Relaxed structures from a DFT study of these cases:
- an O vacancy with added N near the interface of amorphous HfO2 on amorphous In2O3
- an O vacancy near the interface of amorphous HfO2 on amorphous In2O3

They can include metastable forms and reference structures, such as a clean host or a free molecule. Learned potentials proposed many of the starting structures, and made any amorphous part.

A periodic cell (Hf40In52NO157, charge +2, net moment 1 μB), relaxed in r2SCAN:
250
Lattice="11 0 0 0 11 0 0 0 26.2338" pbc="T T T"
O 7.779 3.687 0.029
Hf 7.755 8.062 0.243
O 9.588 7.087 0.253
O 5.887 9.398 0.323
O 0.024 4.4 0.357
Hf 5.753 5.35 0.424
In 1.831 5.5 0.389
In 9.788 0.152 0.532
O 1.088 0.757 0.545
O 3.964 6.26 0.553
O 7.726 0.87 0.685
In 4.193 8.26 0.99
O 2.682 3.556 1.062
O 2.509 9.45 1.149
In 5.822 0.29 1.421
In 0.701 2.729 1.467
O 3.829 1.127 1.582
O 6.85 6.878 1.625
O 8.8 9.35 1.594
In 10.898 8.255 1.7
O 9.896 1.737 1.927
In 8.024 2.811 2.046
O 1.213 6.665 2.206
O 5.547 4.648 2.273
In 2.248 0.016 2.521
O 6.089 2.094 2.521
In 4.148 3.065 2.639
O 0.423 4.082 3.066
O 4.38 7.676 3.082
O 0.339 10.012 3.06
O 8.372 4.562 3.284
O 1.348 1.677 3.404
O 6.118 10.293 3.388
In 6.684 5.968 3.509
In 8.018 9.333 3.466
In 2.751 6.448 3.578
In 10.311 5.598 3.656
O 10.057 7.654 3.828
In 10.295 0.956 3.89
O 8.244 1.753 3.991
O 3.256 4.503 4.118
O 3.123 10.438 4.381
In 6.254 1.177 4.484
O 7.256 7.76 4.497
O 4.296 2.145 4.58
In 4.667 9.075 4.639
In 1.396 3.413 4.751
In 0.625 9.026 4.888
O 9.152 10.371 4.88
O 2.278 7.772 5.14
O 10.469 2.423 5.403
In 8.515 3.377 5.352
O 6.087 5.437 5.431
O 0.835 5.41 5.521
O 9.151 5.378 5.634
In 4.735 3.898 5.735
In 8.877 7.393 5.814
In 3.31 0.844 6.023
O 6.685 2.692 6.037
O 0.907 10.878 6.131
O 5.418 0.023 6.178
O 4.785 8.244 6.527
O 1.924 2.486 6.551
O 10.461 8.609 6.59
In 2.238 6.55 6.864
In 8.918 10.175 6.932
N 1.809 10.574 7.144
In 10.511 4.972 7.203
O 3.929 5.322 7.172
O 7.722 8.379 7.246
In 5.715 6.495 7.255
In 0.115 1.809 7.431
O 4.306 2.518 7.354
O 9.404 3.192 7.574
In 6.095 1.594 7.73
In 5.684 9.575 7.918
O 1.394 4.91 8.123
O 7.402 10.986 8.19
O 10.177 0.159 8.278
O 9.927 6.51 8.426
In 2.909 3.575 8.459
O 7.104 5.369 8.576
O 1.659 7.568 8.559
In 0.412 9.214 8.579
O 4.558 0.143 8.938
O 5.874 7.808 9.047
In 8.137 7.312 9.121
O 1.425 2.105 9.296
In 8.591 3.59 9.463
O 6.57 2.531 9.554
O 9.532 8.996 9.671
In 2.622 0.437 9.772
In 0.725 6.025 9.782
O 10.422 4.361 10.008
In 8.627 10.925 10.042
O 3.927 4.267 10.117
In 5.92 4.58 10.154
O 1.378 9.958 10.376
O 9.274 1.873 10.661
In 5.553 0.964 10.782
O 6.532 10.091 10.802
In 0.305 2.865 11.12
In 5.548 8.11 11.144
O 3.477 7.484 11.215
O 7.823 7.452 11.191
O 7.732 4.359 11.318
O 3.605 1.241 11.4
O 0.381 7.205 11.436
O 1.607 4.8 11.534
O 5.649 6.004 11.682
In 9.635 8.339 11.804
In 1.922 8.628 11.915
In 3.59 5.477 11.966
O 8.937 10.337 12.075
O 6.691 1.297 12.442
In 8.234 2.692 12.481
In 7.559 6.003 12.73
O 0.963 1.659 12.764
O 10.178 3.72 12.878
In 0.143 5.555 12.948
In 2.999 2.332 13.102
O 4.441 3.777 13.094
O 5.794 8.702 13.18
In 7.05 10.35 13.157
O 0.175 9.073 13.279
O 9.428 6.848 13.393
O 3.111 9.116 13.549
In 10.214 10.88 13.621
O 9.221 1.641 14.04
O 3.909 6.149 14.14
O 7.171 3.535 14.215
O 1.571 3.99 14.22
O 3.626 1.062 14.62
Hf 0.106 2.686 14.588
O 6.618 6.088 14.57
O 8.783 9.414 14.633
O 0.729 6.457 14.75
Hf 4.507 8.138 14.73
Hf 5.367 4.36 14.812
In 2.218 10.483 14.801
O 6.859 0.385 15.12
Hf 10.418 8.029 15.148
O 0.474 0.586 15.162
Hf 2.403 5.548 15.517
Hf 7.912 2.243 15.649
O 9.665 3.666 15.664
O 1.175 8.87 15.696
O 6.209 8.494 15.815
O 3.568 3.897 15.916
O 3.84 9.787 16.074
Hf 4.904 0.658 16.199
O 9.175 6.557 16.249
O 5.876 2.63 16.284
O 3.335 7.22 16.338
Hf 7.113 6.866 16.461
Hf 8.037 10.083 16.473
O 9.114 0.833 16.581
O 0.885 2.495 16.595
O 5.678 5.383 16.716
O 9.996 9.333 16.872
Hf 9.375 4.768 17.294
Hf 0.077 0.822 17.401
O 1.733 5.098 17.375
Hf 2.248 8.566 17.366
O 8.029 3.255 17.5
O 6.241 10.755 17.477
O 3.637 1.202 17.631
Hf 2.556 3.162 17.648
O 7.8 8.389 17.771
O 1.483 10.451 17.866
Hf 6.223 4.008 18.011
O 0.647 7.514 18.12
O 7.629 5.642 18.25
O 4.38 3.473 18.558
O 10.598 4.479 18.789
Hf 9.899 8.637 18.8
O 8.479 10.391 18.811
O 1.474 1.704 18.948
O 10.053 1.586 19.037
Hf 6.562 9.691 19.117
O 3.14 9.064 19.189
Hf 2.903 0.176 19.356
Hf 1.207 5.849 19.355
O 5.821 7.857 19.357
O 2.114 3.913 19.644
O 3.149 6.266 19.593
O 9.062 7.199 19.9
O 4.946 10.738 19.888
Hf 0.218 2.949 20.125
O 6.126 4.472 20.094
Hf 7.138 6.413 20.205
O 10.5 9.904 20.243
Hf 8.935 0.597 20.426
Hf 4.082 3.694 20.529
Hf 4.021 7.694 20.491
O 7.202 1.804 20.596
O 0.521 7.415 20.652
O 3.664 1.717 20.781
O 7.175 10.244 21.058
O 0.273 4.913 21.193
O 1.929 10.758 21.203
O 8.421 5.135 21.277
O 9.576 2.484 21.352
Hf 5.611 0.791 21.495
O 5.476 6.664 21.483
Hf 0.853 9.098 21.711
Hf 7.439 3.499 21.833
Hf 9.898 6.521 21.819
O 1.094 2.463 21.983
O 3.195 4.706 22.013
O 7.806 7.584 22
O 2.802 8.082 22.05
O 5.368 2.85 22.161
O 9.324 0.11 22.375
O 10.033 8.512 22.632
O 4.274 10.914 22.714
Hf 2.473 1.059 22.8
Hf 8.06 9.536 22.88
Hf 1.317 4.425 22.992
O 6.444 4.789 23.209
O 0.684 6.456 23.217
Hf 10.235 1.779 23.268
Hf 6.44 6.814 23.357
O 6.804 0.328 23.543
O 8.209 2.821 23.537
O 6.151 8.849 23.605
Hf 4.445 4.374 23.651
O 0.818 0.579 23.813
O 3.004 2.788 23.84
O 1.199 9.008 23.821
O 9.247 6.239 23.889
O 4.511 6.436 23.899
O 10.76 3.642 23.973
Hf 2.622 7.296 23.986
O 2.494 5.192 24.524
Hf 5.057 10.324 24.489
Hf 10.492 7.821 24.646
O 3.161 0.377 24.838
O 8.585 8.937 24.782
O 9.346 1.153 25.003
O 3.574 8.852 25.036
Hf 7.402 1.774 25.076
In 9.426 4.701 25.316
O 6.814 6.595 25.387
O 5.001 3.818 25.544
Hf 1.75 10.112 25.529
O 5.488 1.073 25.593
O 1.297 7.323 25.663
In 3.557 2.167 25.888
O 10.857 9.453 26.136

A periodic cell (Hf40In52NO157, charge +3), relaxed in r2SCAN:
250
Lattice="11 0 0 0 11 0 0 0 26.2338" pbc="T T T"
O 7.802 3.723 0.038
O 9.625 7.07 0.209
Hf 7.825 8.044 0.26
O 5.867 9.433 0.292
O 0.04 4.383 0.406
In 1.86 5.438 0.377
In 9.752 0.13 0.516
O 1.097 0.777 0.495
Hf 5.746 5.378 0.454
O 3.942 6.285 0.579
O 7.732 0.936 0.677
In 4.179 8.31 0.928
O 2.691 3.53 1.094
O 2.392 9.397 1.131
In 5.864 0.301 1.426
In 0.362 8.266 1.429
In 0.717 2.677 1.477
O 8.753 9.415 1.511
O 3.844 1.082 1.588
O 6.906 6.867 1.644
O 9.915 1.677 1.92
In 8.07 2.812 2.037
O 5.488 4.707 2.318
O 1.168 6.541 2.313
O 6.112 2.14 2.504
In 4.16 3.057 2.649
In 2.342 10.924 2.619
O 4.369 7.789 3.034
O 0.422 9.838 3.002
O 0.24 3.89 3.153
O 8.366 4.568 3.303
O 1.371 1.584 3.425
In 8.129 9.295 3.416
O 6.266 10.355 3.372
In 6.707 5.978 3.519
In 10.339 5.594 3.599
In 2.866 6.469 3.553
In 10.331 0.937 3.875
O 9.776 7.564 3.904
O 8.297 1.737 3.988
O 3.188 4.497 4.128
O 3.426 10.498 4.393
In 6.296 1.224 4.463
O 7.058 7.903 4.495
O 4.345 2.199 4.584
In 4.941 9.069 4.642
In 1.378 3.36 4.79
In 0.368 8.734 4.778
O 9.316 10.301 4.84
O 2.16 7.688 5.105
In 8.603 3.358 5.324
O 5.947 5.619 5.419
O 10.499 2.305 5.488
O 0.691 5.334 5.526
In 4.752 3.962 5.71
O 8.999 5.381 5.724
In 8.642 7.371 5.831
O 1.275 10.502 5.883
O 6.717 2.818 5.969
In 3.489 0.869 6.072
O 5.571 0.13 6.237
O 1.969 2.356 6.558
O 4.791 8.402 6.603
O 10.368 8.488 6.608
In 2.122 6.471 6.812
In 8.978 10.191 6.909
N 1.824 10.377 6.977
O 3.849 5.328 7.166
O 4.383 2.596 7.342
In 10.39 5.053 7.253
In 5.567 6.564 7.301
O 7.683 8.475 7.311
In 0.13 1.928 7.55
O 9.391 3.198 7.614
In 6.216 1.71 7.677
O 10.465 0.059 8.094
O 7.578 0.157 8.136
O 1.315 4.8 8.096
In 5.757 9.653 8.088
In 2.932 3.568 8.448
O 7.092 5.361 8.569
O 9.935 6.543 8.576
O 1.661 7.469 8.554
In 0.343 9.046 8.589
O 4.439 0.227 8.883
In 8.084 7.305 9.138
O 5.824 7.735 9.066
O 1.436 2.116 9.347
In 8.571 3.58 9.501
O 6.553 2.536 9.576
O 9.483 9.037 9.675
In 0.771 5.941 9.814
In 2.573 0.42 9.854
O 3.911 4.281 10.114
O 10.402 4.335 10.054
In 5.907 4.594 10.145
In 8.525 10.908 10.086
O 1.356 9.885 10.337
O 6.444 10.051 10.363
In 5.502 0.937 10.734
O 9.276 1.828 10.657
In 5.528 8.087 11.143
In 0.281 2.844 11.157
O 3.46 7.46 11.236
O 7.789 7.462 11.207
O 7.708 4.326 11.343
O 0.373 7.179 11.431
O 3.587 1.206 11.466
O 1.601 4.767 11.562
O 5.643 5.99 11.698
In 9.628 8.316 11.791
In 1.904 8.602 11.926
In 3.588 5.458 11.986
O 8.87 10.283 12.094
O 6.743 1.13 12.34
In 8.192 2.64 12.487
In 7.561 5.98 12.727
O 0.909 1.589 12.774
O 10.157 3.699 12.898
In 0.115 5.54 12.956
In 2.967 2.337 13.144
O 4.43 3.763 13.103
O 5.756 8.778 13.127
O 0.157 9.075 13.264
In 7.106 10.314 13.341
O 9.417 6.848 13.392
In 10.275 10.926 13.518
O 3.082 9.126 13.555
O 9.197 1.614 14.049
O 3.91 6.15 14.143
O 7.132 3.478 14.194
O 1.567 3.943 14.218
Hf 0.074 2.678 14.618
O 6.643 6.057 14.57
O 3.61 1.069 14.651
O 0.721 6.449 14.742
Hf 4.478 8.152 14.725
O 8.777 9.435 14.663
Hf 5.359 4.357 14.819
In 2.205 10.491 14.827
Hf 10.412 8.045 15.148
O 6.853 0.419 15.164
O 0.45 0.581 15.174
Hf 2.396 5.55 15.519
Hf 7.907 2.263 15.676
O 9.639 3.681 15.668
O 1.171 8.861 15.698
O 6.201 8.498 15.761
O 3.56 3.901 15.917
O 3.836 9.79 16.082
Hf 4.893 0.671 16.224
O 5.871 2.649 16.305
O 9.178 6.578 16.253
O 3.326 7.229 16.324
Hf 7.109 6.882 16.448
Hf 8.056 10.113 16.514
O 9.112 0.864 16.61
O 0.865 2.503 16.609
O 5.668 5.405 16.712
O 10.009 9.359 16.889
Hf 9.366 4.792 17.309
Hf 0.075 0.821 17.416
O 1.731 5.108 17.376
Hf 2.249 8.572 17.375
O 8.022 3.28 17.519
O 6.233 10.754 17.486
O 3.634 1.22 17.647
Hf 2.548 3.168 17.657
O 7.784 8.403 17.76
O 1.505 10.46 17.853
Hf 6.211 4.035 18.016
O 0.651 7.521 18.126
O 7.622 5.667 18.244
O 4.37 3.495 18.563
O 10.594 4.498 18.799
Hf 9.909 8.644 18.808
O 8.477 10.397 18.817
O 10.05 1.601 19.044
O 1.469 1.706 18.956
Hf 6.555 9.699 19.127
O 3.133 9.065 19.204
Hf 2.9 0.181 19.365
Hf 1.21 5.857 19.36
O 5.811 7.869 19.364
O 2.105 3.921 19.648
O 3.157 6.26 19.601
O 9.06 7.21 19.897
O 4.944 10.762 19.883
Hf 0.214 2.962 20.128
O 6.116 4.494 20.095
Hf 7.13 6.43 20.209
O 10.519 9.918 20.229
Hf 8.932 0.618 20.429
Hf 4.079 3.724 20.533
Hf 4.02 7.693 20.506
O 7.208 1.829 20.597
O 0.525 7.421 20.655
O 3.655 1.74 20.793
O 7.173 10.269 21.056
O 0.273 4.927 21.207
O 1.935 10.771 21.209
O 8.418 5.144 21.262
O 9.581 2.497 21.358
Hf 5.615 0.814 21.489
O 5.476 6.671 21.494
Hf 0.857 9.109 21.703
Hf 7.437 3.519 21.838
Hf 9.89 6.526 21.808
O 1.093 2.481 21.99
O 3.193 4.731 22.022
O 7.8 7.597 21.99
O 2.8 8.082 22.063
O 5.366 2.871 22.161
O 9.339 0.121 22.369
O 10.028 8.525 22.608
O 4.286 10.928 22.699
Hf 2.509 1.1 22.775
Hf 8.056 9.553 22.869
Hf 1.319 4.437 23.001
O 6.444 4.807 23.218
Hf 10.24 1.798 23.269
O 0.68 6.472 23.251
Hf 6.45 6.836 23.372
O 6.815 0.348 23.542
O 8.229 2.845 23.531
O 6.139 8.872 23.575
Hf 4.448 4.404 23.658
O 0.852 0.584 23.809
O 3.002 2.825 23.849
O 1.194 9.002 23.814
O 9.225 6.237 23.861
O 4.505 6.468 23.901
O 10.776 3.651 24.002
Hf 2.623 7.324 23.998
O 2.497 5.22 24.535
Hf 5.085 10.351 24.486
Hf 10.476 7.827 24.604
O 3.205 0.425 24.806
O 8.565 8.904 24.752
O 9.345 1.149 24.986
O 3.546 8.898 25.035
Hf 7.413 1.813 25.07
In 9.455 4.743 25.345
O 6.774 6.623 25.405
Hf 1.721 10.24 25.438
O 5.507 1.113 25.587
O 4.996 3.857 25.563
O 1.272 7.311 25.745
In 3.59 2.178 25.9
O 10.838 9.494 26.018

A periodic cell (Hf40In52NO157, charge +2, net moment 1 μB), relaxed in r2SCAN:
250
Lattice="11 0 0 0 11 0 0 0 26.2338" pbc="T T T"
Hf 7.724 8.144 0.234
Hf 5.595 5.483 0.338
O 5.769 9.511 0.274
In 1.835 5.572 0.381
O 9.529 7.161 0.399
In 9.75 0.229 0.503
O 10.807 4.6 0.497
O 3.859 6.419 0.482
O 1.042 0.819 0.575
O 7.678 0.912 0.622
O 2.57 3.636 1.03
O 2.5 9.494 1.183
In 4.249 8.3 1.258
In 5.765 0.369 1.38
O 8.685 9.512 1.542
O 3.775 1.247 1.566
In 0.648 2.831 1.568
O 6.47 7.219 1.591
In 10.89 8.502 1.808
O 9.822 1.819 1.892
In 7.925 2.948 1.959
O 5.455 4.7 2.151
O 1.155 6.766 2.172
In 10.086 5.686 2.319
In 2.144 0.156 2.432
O 6.091 2.102 2.512
O 8.201 4.93 2.626
In 4.139 3.107 2.653
O 0.296 4.248 3.139
O 0.215 10.167 3.234
O 4.197 7.572 3.261
O 5.926 10.301 3.327
O 1.31 1.8 3.424
In 6.535 6.036 3.395
O 9.726 7.576 3.368
In 7.804 9.267 3.362
In 2.407 6.367 3.829
In 10.072 1.043 3.868
O 8.247 2.237 3.966
O 3.267 4.443 4.131
O 2.898 10.474 4.342
In 6.444 1.123 4.486
O 7.124 7.728 4.497
O 4.472 2.136 4.558
In 4.504 9.074 4.735
In 1.256 3.512 4.797
O 8.492 10.668 4.805
In 1.056 9.419 5.046
O 6.415 5.169 5.339
O 2.414 7.91 5.298
In 9.077 7.315 5.376
O 10.455 2.255 5.499
O 9.38 5.329 5.64
O 1.274 5.546 5.628
In 8.554 3.448 5.652
In 4.832 3.865 5.745
In 3.327 0.995 5.898
O 5.181 10.834 6.131
O 6.803 2.442 6.193
O 10.436 8.796 6.226
O 1.897 2.516 6.558
O 4.75 8.06 6.584
O 1.67 10.771 6.667
In 8.773 10.047 6.821
In 2.705 6.638 7.031
In 6.129 6.493 7.058
O 7.905 7.951 7.068
In 10.774 5.218 7.183
O 4.309 5.296 7.214
O 4.308 2.435 7.322
In 0.101 1.819 7.523
O 9.631 3.417 7.631
In 6.037 1.425 7.822
In 5.447 9.474 8.006
N 1.63 10.371 7.951
O 9.907 0.249 8.107
O 7.245 10.704 8.131
O 1.605 4.93 8.177
In 2.946 3.439 8.506
O 10.293 6.762 8.499
O 7.328 5.287 8.593
O 1.96 7.55 8.712
In 0.311 8.838 8.693
O 4.515 0.103 9.005
O 6.021 7.742 9.026
In 8.276 7.253 9.093
O 1.382 2.106 9.353
In 8.69 3.648 9.478
O 6.58 2.436 9.579
O 9.451 9.018 9.646
In 2.472 0.29 9.805
In 1.011 5.953 9.889
In 8.567 10.934 9.969
O 3.984 4.202 10.122
In 5.973 4.547 10.074
O 10.475 4.483 10.126
O 9.296 1.874 10.627
O 1.193 9.866 10.571
O 6.53 10.078 10.838
In 5.476 0.926 10.86
In 0.299 2.866 11.134
In 5.636 8.059 11.132
O 7.901 7.382 11.171
O 7.748 4.304 11.319
O 3.538 7.438 11.271
O 3.501 1.195 11.4
O 0.413 7.162 11.463
O 1.699 4.743 11.617
O 5.714 5.951 11.641
In 9.667 8.327 11.812
In 3.688 5.424 11.997
In 1.961 8.566 11.978
O 8.975 10.335 12.025
O 6.682 1.247 12.476
In 8.223 2.639 12.473
In 7.6 5.949 12.728
O 0.895 1.583 12.762
O 10.188 3.69 12.9
In 0.136 5.529 12.945
In 2.968 2.312 13.122
O 4.467 3.71 13.115
O 5.832 8.654 13.182
In 7.122 10.3 13.177
O 0.166 9.045 13.319
O 9.441 6.828 13.403
In 10.385 10.966 13.406
O 3.133 9.094 13.595
O 9.222 1.591 14.032
O 7.188 3.518 14.211
O 1.597 3.899 14.23
O 3.945 6.1 14.153
O 3.618 1.038 14.629
Hf 0.089 2.656 14.62
O 6.639 6.066 14.567
O 8.756 9.371 14.632
O 0.744 6.425 14.738
Hf 4.538 8.101 14.728
Hf 5.383 4.331 14.823
In 2.228 10.454 14.853
O 6.857 0.37 15.13
Hf 10.417 8.041 15.13
O 0.47 0.553 15.161
Hf 2.409 5.522 15.518
Hf 7.913 2.216 15.642
O 9.662 3.65 15.668
O 1.189 8.828 15.715
O 6.207 8.47 15.837
O 3.576 3.874 15.932
O 3.857 9.762 16.103
Hf 4.911 0.635 16.199
O 5.882 2.618 16.282
O 9.192 6.541 16.258
O 3.342 7.187 16.334
Hf 7.131 6.847 16.454
Hf 8.049 10.07 16.455
O 9.112 0.826 16.59
O 0.873 2.465 16.615
O 5.693 5.368 16.718
O 10.015 9.352 16.872
Hf 9.378 4.754 17.297
Hf 0.071 0.775 17.395
O 1.73 5.077 17.374
Hf 2.266 8.532 17.376
O 8.03 3.241 17.499
O 6.246 10.741 17.479
O 3.647 1.19 17.636
Hf 2.559 3.136 17.644
O 7.818 8.374 17.771
O 1.509 10.428 17.855
Hf 6.23 3.995 18.014
O 0.649 7.498 18.134
O 7.635 5.629 18.258
O 4.384 3.463 18.563
O 10.599 4.468 18.796
Hf 9.893 8.623 18.788
O 8.478 10.378 18.812
O 10.058 1.567 19.031
O 1.479 1.677 18.957
Hf 6.562 9.678 19.11
O 3.141 9.044 19.207
Hf 2.908 0.16 19.355
Hf 1.205 5.836 19.356
O 5.82 7.841 19.369
O 2.115 3.898 19.644
O 3.148 6.258 19.593
O 9.062 7.19 19.908
O 4.949 10.722 19.899
Hf 0.221 2.931 20.112
O 6.128 4.466 20.102
Hf 7.136 6.408 20.208
O 10.502 9.885 20.232
Hf 8.93 0.59 20.411
Hf 4.075 3.682 20.523
Hf 4.019 7.68 20.506
O 7.197 1.796 20.596
O 0.524 7.402 20.664
O 3.662 1.711 20.788
O 7.176 10.229 21.052
O 0.268 4.901 21.199
O 1.923 10.75 21.205
O 9.575 2.478 21.337
O 8.419 5.136 21.293
Hf 5.613 0.774 21.511
O 5.475 6.653 21.508
Hf 0.841 9.095 21.71
Hf 7.438 3.495 21.819
Hf 9.905 6.523 21.816
O 1.081 2.455 21.981
O 3.194 4.725 22.005
O 7.798 7.589 22.005
O 2.796 8.073 22.065
O 5.37 2.85 22.169
O 9.331 0.1 22.356
O 10.019 8.505 22.64
O 4.25 10.917 22.719
Hf 2.474 1.058 22.791
Hf 8.049 9.539 22.868
Hf 1.326 4.428 22.99
Hf 10.249 1.762 23.241
O 6.455 4.782 23.227
O 0.664 6.446 23.221
Hf 6.458 6.815 23.373
O 6.783 0.336 23.488
O 8.268 2.872 23.525
Hf 4.449 4.38 23.624
O 6.154 8.848 23.645
O 0.819 0.558 23.807
O 2.983 2.811 23.811
O 1.152 8.999 23.825
O 9.239 6.244 23.904
O 4.536 6.431 23.955
Hf 2.622 7.312 24.002
O 10.836 3.592 24.057
O 2.478 5.21 24.525
Hf 5.019 10.325 24.518
Hf 10.473 7.818 24.667
O 8.584 8.949 24.786
O 3.129 0.415 24.86
O 9.325 1.123 24.94
Hf 7.377 1.77 25.027
O 3.508 8.905 24.984
In 9.323 4.588 25.161
O 6.889 6.579 25.405
O 5.441 1.148 25.531
Hf 1.749 10.107 25.505
O 4.899 3.895 25.553
O 1.251 7.339 25.645
In 3.487 2.232 25.871
O 7.738 3.618 26.124
O 10.85 9.501 26.17

A periodic cell (Hf40In52NO157, charge +3, net moment 2 μB), relaxed in r2SCAN:
250
Lattice="11 0 0 0 11 0 0 0 26.2338" pbc="T T T"
In 1.866 5.528 0.349
Hf 7.752 8.12 0.265
O 5.739 9.495 0.304
Hf 5.652 5.464 0.358
O 9.556 7.145 0.414
In 9.719 0.21 0.512
O 10.829 4.581 0.486
O 3.894 6.375 0.467
O 1.045 0.836 0.561
O 7.675 0.944 0.633
O 2.594 3.605 1.042
In 4.114 8.319 1.11
O 2.303 9.44 1.211
In 5.789 0.346 1.401
O 8.645 9.532 1.531
O 3.79 1.2 1.571
In 0.646 2.826 1.567
O 6.579 7.117 1.589
In 0.118 8.479 1.736
O 9.84 1.788 1.903
In 7.948 2.918 1.964
O 1.256 6.691 2.134
O 5.483 4.696 2.181
In 10.13 5.702 2.29
In 2.143 0.172 2.427
O 6.089 2.104 2.503
In 4.144 3.12 2.634
O 8.294 4.859 2.716
O 0.264 4.219 3.141
O 4.173 7.69 3.148
O 0.261 10.165 3.221
O 1.338 1.808 3.439
In 6.646 6.007 3.39
O 9.944 7.592 3.372
In 7.888 9.299 3.388
O 5.989 10.325 3.394
In 2.506 6.388 3.782
In 10.117 1.019 3.873
O 8.254 2.154 3.967
O 3.256 4.472 4.141
O 2.903 10.492 4.385
In 6.412 1.183 4.492
O 4.473 2.216 4.538
O 7.291 7.698 4.464
In 4.548 9.115 4.662
In 1.246 3.54 4.803
O 8.664 10.607 4.841
In 1.085 9.334 4.972
O 6.403 5.239 5.326
O 2.488 7.876 5.29
In 9.213 7.298 5.362
O 10.467 2.249 5.497
In 8.579 3.433 5.599
In 4.829 3.953 5.746
O 9.343 5.317 5.734
O 1.196 5.541 5.662
In 3.356 1.071 5.852
O 5.225 0.015 6.169
O 6.789 2.547 6.162
O 10.583 8.745 6.296
O 4.923 8.239 6.501
O 1.883 2.464 6.553
O 1.697 10.758 6.746
In 8.824 9.993 6.84
In 2.596 6.58 7.02
In 6.154 6.587 7.002
O 8.002 7.964 7.063
O 4.319 5.434 7.177
O 4.312 2.539 7.309
In 10.727 5.139 7.27
In 0.084 1.759 7.513
O 9.589 3.304 7.635
In 6.043 1.495 7.771
N 2.031 10.17 7.812
In 5.495 9.563 8.023
O 7.326 10.799 8.121
O 10.185 10.986 8.113
O 1.612 4.905 8.207
In 2.916 3.386 8.551
O 7.315 5.298 8.577
O 10.264 6.72 8.554
O 1.862 7.575 8.663
In 0.235 8.866 8.685
O 4.472 0.165 9.003
O 6.029 7.788 8.996
In 8.254 7.228 9.11
O 1.395 1.996 9.333
In 8.646 3.61 9.474
O 6.564 2.467 9.554
O 9.408 8.99 9.699
In 2.504 0.274 9.927
In 0.973 5.949 9.902
O 10.495 4.385 10.033
In 5.948 4.585 10.038
In 8.507 10.887 10.032
O 3.972 4.173 10.133
O 1.199 9.828 10.492
O 9.265 1.827 10.604
In 5.481 0.988 10.841
O 6.479 10.102 10.77
In 0.272 2.82 11.141
In 5.606 8.06 11.112
O 3.495 7.433 11.23
O 7.851 7.376 11.188
O 7.728 4.306 11.306
O 3.524 1.205 11.459
O 0.375 7.145 11.476
O 1.671 4.737 11.611
O 5.68 5.956 11.623
In 9.621 8.3 11.848
In 3.662 5.422 11.995
In 1.92 8.541 11.984
O 8.912 10.306 12.069
O 6.679 1.251 12.463
In 8.21 2.65 12.476
In 7.562 5.936 12.735
O 0.9 1.585 12.772
O 10.165 3.68 12.875
In 0.125 5.511 12.974
O 4.451 3.721 13.121
In 2.942 2.338 13.159
O 5.797 8.666 13.155
In 7.057 10.313 13.198
O 0.149 9.028 13.313
O 9.414 6.803 13.421
O 3.114 9.094 13.576
In 10.252 10.884 13.553
O 9.199 1.606 14.039
O 3.911 6.115 14.141
O 7.175 3.529 14.211
O 1.561 3.921 14.233
O 3.597 1.046 14.644
Hf 0.072 2.644 14.617
O 6.597 6.077 14.566
O 8.774 9.399 14.64
Hf 4.52 8.106 14.726
Hf 5.366 4.332 14.83
O 0.725 6.424 14.759
In 2.212 10.458 14.832
O 6.841 0.371 15.133
O 0.453 0.551 15.173
Hf 10.411 8.019 15.159
Hf 2.4 5.528 15.526
Hf 7.897 2.225 15.651
O 9.648 3.651 15.664
O 1.177 8.836 15.71
O 6.214 8.485 15.807
O 3.557 3.873 15.925
O 3.844 9.762 16.088
Hf 4.892 0.637 16.208
O 5.867 2.621 16.282
O 9.167 6.542 16.26
O 3.337 7.194 16.334
Hf 7.11 6.853 16.461
Hf 8.03 10.071 16.476
O 9.1 0.826 16.588
O 0.864 2.466 16.609
O 5.675 5.37 16.723
O 9.996 9.338 16.88
Hf 9.362 4.753 17.299
Hf 0.061 0.785 17.407
O 1.725 5.079 17.379
Hf 2.256 8.542 17.375
O 8.017 3.242 17.503
O 6.23 10.742 17.486
O 3.633 1.19 17.645
Hf 2.545 3.137 17.65
O 7.793 8.375 17.773
O 1.492 10.431 17.861
Hf 6.217 3.998 18.02
O 0.64 7.498 18.12
O 7.621 5.631 18.26
O 4.37 3.464 18.563
O 10.587 4.471 18.793
Hf 9.891 8.624 18.8
O 8.467 10.379 18.813
O 10.04 1.576 19.035
O 1.462 1.682 18.957
Hf 6.549 9.682 19.122
O 3.129 9.052 19.205
Hf 2.895 0.162 19.362
Hf 1.197 5.838 19.351
O 5.803 7.848 19.366
O 2.102 3.899 19.647
O 3.136 6.263 19.593
O 9.043 7.199 19.911
O 4.937 10.728 19.907
Hf 0.205 2.936 20.116
O 6.115 4.466 20.105
Hf 7.12 6.412 20.21
O 10.493 9.897 20.235
Hf 8.92 0.592 20.419
Hf 4.067 3.686 20.526
Hf 4.005 7.685 20.506
O 7.19 1.801 20.603
O 0.506 7.412 20.647
O 3.647 1.715 20.801
O 7.17 10.237 21.06
O 0.256 4.906 21.199
O 1.91 10.757 21.21
O 9.566 2.48 21.348
O 8.41 5.139 21.286
Hf 5.609 0.781 21.517
O 5.462 6.66 21.498
Hf 0.831 9.097 21.704
Hf 7.428 3.504 21.824
Hf 9.893 6.526 21.812
O 1.071 2.455 21.983
O 3.185 4.726 22.003
O 7.787 7.59 22.013
O 2.785 8.089 22.067
O 5.364 2.853 22.174
O 9.327 0.102 22.367
O 10.013 8.506 22.636
O 4.246 10.916 22.724
Hf 2.479 1.072 22.782
Hf 8.045 9.539 22.877
Hf 1.32 4.431 22.979
Hf 10.241 1.768 23.247
O 6.442 4.799 23.22
O 0.677 6.46 23.208
Hf 6.429 6.835 23.372
O 6.778 0.351 23.501
O 8.267 2.896 23.539
Hf 4.441 4.392 23.628
O 6.134 8.868 23.636
O 0.824 0.565 23.825
O 2.984 2.815 23.813
O 1.144 9.007 23.823
O 9.258 6.234 23.902
O 4.505 6.455 23.925
Hf 2.601 7.321 23.999
O 10.84 3.593 24.056
O 2.476 5.211 24.516
Hf 5.021 10.341 24.522
Hf 10.464 7.811 24.662
O 8.572 8.922 24.783
O 3.139 0.422 24.855
O 9.315 1.136 24.952
Hf 7.37 1.791 25.031
O 3.477 8.911 25.06
In 9.328 4.582 25.16
O 6.872 6.597 25.384
O 5.448 1.141 25.548
O 4.914 3.89 25.548
Hf 1.692 10.173 25.459
O 1.231 7.318 25.657
In 3.512 2.227 25.871
O 7.724 3.656 26.147
O 10.816 9.508 26.138
